Relaxed surfaces of Sn5O6 (Cc)

Miller indices refer to the conventional cell with roughly a = 28.8 Å, b = 4.9 Å, c = 5.8 Å, beta = 100.9°. A slab's termination, or an adsorbate's site, needn't be the most stable one. Unless it was free, the lattice is the bulk crystal's, which may come from another functional.

A (100) slab (12 O and 10 Sn atoms), relaxed in r2SCAN with the first 6 atoms held:
22
Lattice="4.9322 0 0 0 5.7766 0 0 0 25.2573" pbc="T T F"
O 2.205 2.601 10.549
O 2.727 5.489 10.549
O 4.58 1.225 11.638
O 0.352 4.113 11.638
Sn 1.226 2.342 12.399
Sn 3.706 5.23 12.399
Sn 1.239 0.396 7.145
Sn 3.694 3.284 7.145
O 2.828 1.504 7.906
O 2.104 4.393 7.906
O 0.262 0.138 8.991
O 4.671 3.026 8.991
Sn 3.7 1.369 9.771
Sn 1.233 4.257 9.771
Sn 3.675 2.461 15.438
Sn 1.258 5.349 15.438
O 2.788 0.72 16.225
O 2.145 3.608 16.225
O 4.603 2.239 17.328
O 0.329 5.127 17.328
Sn 3.722 0.492 18.112
Sn 1.21 3.38 18.112

A (010) slab (60 O and 50 Sn atoms), relaxed in r2SCAN:
110
Lattice="5.7766 0 0 -0.1684 28.9258 0 0 0 28.5552" pbc="T T F"
O 2.278 6.899 6.62
Sn 4.035 6.034 7.155
O 5.29 7.762 7.439
Sn 0.424 15.011 7.845
Sn 5.136 9.731 8.112
Sn 1.328 7.214 8.293
Sn 2.295 26.799 8.322
O 2.038 14.485 8.809
O 1.253 9.118 8.979
O 0.681 27.693 9.007
O 3.08 6.412 9.085
O 4.98 21.446 9.072
O 5.008 14.636 9.453
Sn 0.967 20.594 9.606
O 0.167 6.282 9.68
O 3.494 27.802 9.664
O 4.134 9.039 9.813
O 2.223 22.323 9.882
Sn 3.162 15.394 10.233
Sn 3.434 0.853 10.397
Sn 4.229 7.117 10.63
Sn 2.348 9.79 10.636
Sn 5.291 12.863 10.604
Sn 2.094 24.27 10.598
Sn 5.304 27.171 10.554
Sn 0.346 4.419 10.651
Sn 4.035 21.752 10.752
O 5.183 0.163 11.374
O 3.528 13.671 11.419
O 3.956 23.651 11.445
O 4.377 5.253 11.498
O 0.018 20.958 11.529
O 2.544 7.898 11.557
O 2.315 0.269 12.056
O 5.461 7.895 12.101
O 0.643 13.77 12.094
O 2.866 20.819 12.12
O 1.477 5.233 12.19
O 1.068 23.584 12.251
Sn 0.532 1.059 12.856
Sn 3.246 4.465 13.049
Sn 2.381 12.958 12.982
Sn 1.34 7.106 13.058
Sn 5.227 9.761 13.063
Sn 0.413 15.627 13.073
Sn 3.05 18.947 13.099
Sn 1.158 21.655 13.087
Sn 5.071 24.378 13.084
Sn 2.388 27.373 13.075
O 1.211 8.981 13.932
O 2.173 14.845 13.929
O 1.314 19.791 13.947
O 0.632 28.166 13.937
O 3.003 6.324 14.011
O 5.255 22.443 13.992
O 0.115 6.324 14.544
O 4.1 8.981 14.624
O 5.062 14.845 14.626
O 4.202 19.791 14.608
O 2.367 22.443 14.563
O 3.52 28.166 14.618
Sn 0.358 4.465 15.507
Sn 4.228 7.106 15.497
Sn 2.339 9.761 15.492
Sn 3.301 15.627 15.482
Sn 0.162 18.947 15.456
Sn 4.046 21.655 15.468
Sn 2.182 24.378 15.471
Sn 5.276 27.373 15.48
Sn 5.269 12.958 15.574
Sn 3.42 1.059 15.699
O 3.956 23.584 16.304
O 4.365 5.233 16.365
O -0.023 20.819 16.435
O 5.204 0.269 16.499
O 2.572 7.895 16.454
O 3.531 13.77 16.461
O 5.433 7.898 16.999
O 2.906 20.958 17.026
O 1.489 5.253 17.058
O 0.64 13.671 17.136
O 1.068 23.651 17.11
O 2.295 0.163 17.181
Sn 1.147 21.752 17.803
Sn 3.234 4.419 17.905
Sn 1.341 7.117 17.925
Sn 5.236 9.79 17.919
Sn 2.403 12.863 17.951
Sn 4.983 24.27 17.957
Sn 2.416 27.171 18.001
Sn 0.546 0.853 18.159
Sn 0.273 15.394 18.322
O 1.246 9.039 18.742
O 5.111 22.323 18.674
O 3.055 6.282 18.875
Sn 3.855 20.594 18.949
O 0.606 27.802 18.891
O 2.12 14.636 19.102
O 0.192 6.412 19.471
O 2.091 21.446 19.483
O 3.57 27.693 19.548
O 4.141 9.118 19.576
O 4.926 14.485 19.746
Sn 5.183 26.799 20.233
Sn 4.216 7.214 20.262
Sn 2.248 9.731 20.443
Sn 3.312 15.011 20.711
O 2.402 7.762 21.116
Sn 1.147 6.034 21.401
O 5.166 6.899 21.935

A (100) slab (12 O and 10 Sn atoms), relaxed in r2SCAN with the first 6 atoms held:
22
Lattice="4.9322 0 0 0 5.7766 0 0 0 25.7047" pbc="T T F"
Sn 1.217 0.305 13.306
Sn 3.715 3.193 13.306
O 4.569 1.416 14.073
O 0.363 4.305 14.073
O 2.203 0.055 15.152
O 2.729 2.943 15.152
Sn 3.662 2.444 7.134
Sn 1.27 5.332 7.134
O 2.792 0.701 7.941
O 2.14 3.59 7.941
O 4.604 2.234 9.008
O 0.328 5.123 9.008
Sn 3.743 0.492 9.817
Sn 1.189 3.38 9.817
Sn 3.697 1.284 15.937
Sn 1.235 4.173 15.937
O 0.263 2.514 16.716
O 4.67 5.403 16.716
O 2.826 1.147 17.801
O 2.106 4.036 17.801
Sn 1.237 2.257 18.562
Sn 3.695 5.145 18.562

A (510) slab (36 O and 30 Sn atoms), relaxed in r2SCAN with the first 26 atoms held:
66
Lattice="5.7766 0 0 -2.9725 19.0058 0 0 0 27.3105" pbc="T T F"
O 4.113 3.534 11.428
O -0.647 11.074 11.355
O 3.596 9.068 12.014
O 2.601 1.503 12.133
O 5.489 1.165 12.53
O 0.708 8.645 12.511
Sn 3.38 11.116 12.523
Sn 2.342 3.546 12.588
Sn 2.451 7.474 12.664
Sn -1.604 18.946 12.766
Sn 3.193 15.335 12.946
O 0.055 17.722 12.994
O 2.943 17.38 13.394
O 1.416 15.365 14.094
Sn 5.23 1.937 14.475
Sn 0.491 9.47 14.453
O 1.225 0.791 14.646
Sn -0.437 5.834 14.587
O 2.241 8.31 14.596
O -1.472 14.894 14.647
Sn 1.285 17.349 14.64
Sn 0.305 13.756 14.799
O -0.647 7.874 15.108
O 4.113 0.334 15.182
O 3.596 5.868 15.768
O -0.372 17.309 15.886
Sn 4.063 2.869 7.51
O 2.314 3.888 7.647
O -0.459 4.035 8.81
Sn 1.355 3.068 9.132
O 3.099 1.932 9.241
Sn -2.595 18.433 9.191
O 0.192 1.473 9.629
O 1.435 18.533 10.375
Sn -0.619 5.123 10.589
Sn -0.434 9.033 10.818
Sn 0.537 12.652 10.849
Sn 4.256 1.518 10.889
O 1.249 4.069 10.881
O -1.467 18.066 10.9
O 2.186 11.622 10.976
Sn 0.31 16.935 11.063
Sn 2.35 0.359 16.324
O 0.711 5.407 16.255
Sn 3.379 7.915 16.282
O 2.482 16.975 16.301
Sn 2.469 4.259 16.412
Sn -1.622 15.772 16.505
O 0.1 14.54 16.716
O 3.004 14.231 17.229
Sn 0.485 6.208 18.219
Sn 2.258 17.775 18.243
Sn -0.318 2.618 18.261
O 2.236 5.028 18.353
Sn -1.808 12.662 18.406
Sn 1.262 14.3 18.372
O -1.719 16.684 18.38
O -0.661 4.611 18.851
O 1.178 16.187 19.09
O 3.674 2.496 19.381
O 2.218 12.946 19.396
O -0.558 14.139 19.355
Sn 2.428 0.924 19.735
O 0.875 2.123 19.799
Sn 3.356 4.497 20.027
Sn -0.735 16.071 20.134

A (310) slab (36 O and 30 Sn atoms), relaxed in r2SCAN with the first 26 atoms held:
66
Lattice="5.7766 0 0 -2.9725 16.2454 0 0 0 28.1011" pbc="T T F"
O 1.501 1.29 11.531
Sn 3.278 0.218 11.942
Sn 2.342 6.019 12.15
O 2.601 3.926 12.179
O -0.287 3.688 12.643
Sn 0.491 12.213 12.596
O 2.241 11.118 13.003
Sn 1.369 2.552 13.156
Sn -0.437 8.706 13.567
O -0.647 10.811 13.602
O 3.027 1.413 13.661
O 0.139 1.173 14.129
Sn -2.583 15.325 14.166
Sn -0.546 4.889 14.357
O 3.596 9.012 14.707
Sn 3.38 11.122 14.728
O 1.225 3.813 14.789
Sn 4.257 1.431 15.348
O 0.708 8.715 15.288
O 1.416 15.62 15.276
O 4.113 3.493 15.416
Sn 2.451 7.611 15.708
O -1.472 15.289 15.922
Sn 0.305 14.217 16.333
Sn 2.342 3.773 16.541
O 2.601 1.68 16.57
O 2.302 5.194 7.248
Sn 4.064 4.191 7.37
Sn 0.545 14.672 8.3
O -0.468 5.629 8.376
O 2.109 13.549 8.629
Sn 1.351 4.761 8.891
Sn -0.393 11.18 9.091
O -0.681 13.296 9.159
O 3.104 3.699 9.273
O 0.193 3.321 9.742
Sn 0.377 1.231 9.796
Sn -0.615 7.096 9.863
O 3.631 11.408 10.265
Sn 3.296 13.503 10.264
O 1.267 6.143 10.358
O 4.408 1.608 10.915
O 0.727 11.069 10.851
Sn 4.261 3.661 10.971
O 4.146 5.736 11.082
Sn 2.495 9.982 11.23
Sn 0.467 9.903 17.044
O 5.456 1.454 17.051
O 2.229 8.801 17.424
Sn 1.349 0.324 17.53
Sn -0.336 6.405 17.894
O -0.675 8.482 18.003
O 0.098 15.439 18.02
O -2.777 15.243 18.594
Sn 5.224 2.672 18.759
O 3.656 6.554 19.009
O 1.252 1.652 19.142
Sn 3.347 8.651 19.18
O 0.858 6.291 19.504
Sn 2.411 5.113 19.732
Sn 1.254 15.571 19.687
O 4.148 1.329 19.957
Sn -1.816 13.987 20.1
O -0.566 15.642 20.683
Sn 2.23 1.455 20.994
O 2.208 14.489 20.995
